Relaxed crystal structures

PbCu2CdSe3S (Cm), relaxed in r2SCAN:
{"group": "Cm", "cell": {"a": 8.263, "b": 8.247, "c": 7.081, "beta": 125.59}, "sites": [["Cu", "4b", 0, 0.2367, 0], ["Cd", "2a", 0.4856, 0, 0.48], ["Pb", "2a", 0.9996, 0, 0.4875], ["Se", "2a", 0.5955, 0, 0.1945], ["Se", "4b", 0.1408, 0.2565, 0.7818], ["S", "2a", 0.1057, 0, 0.2021]]}
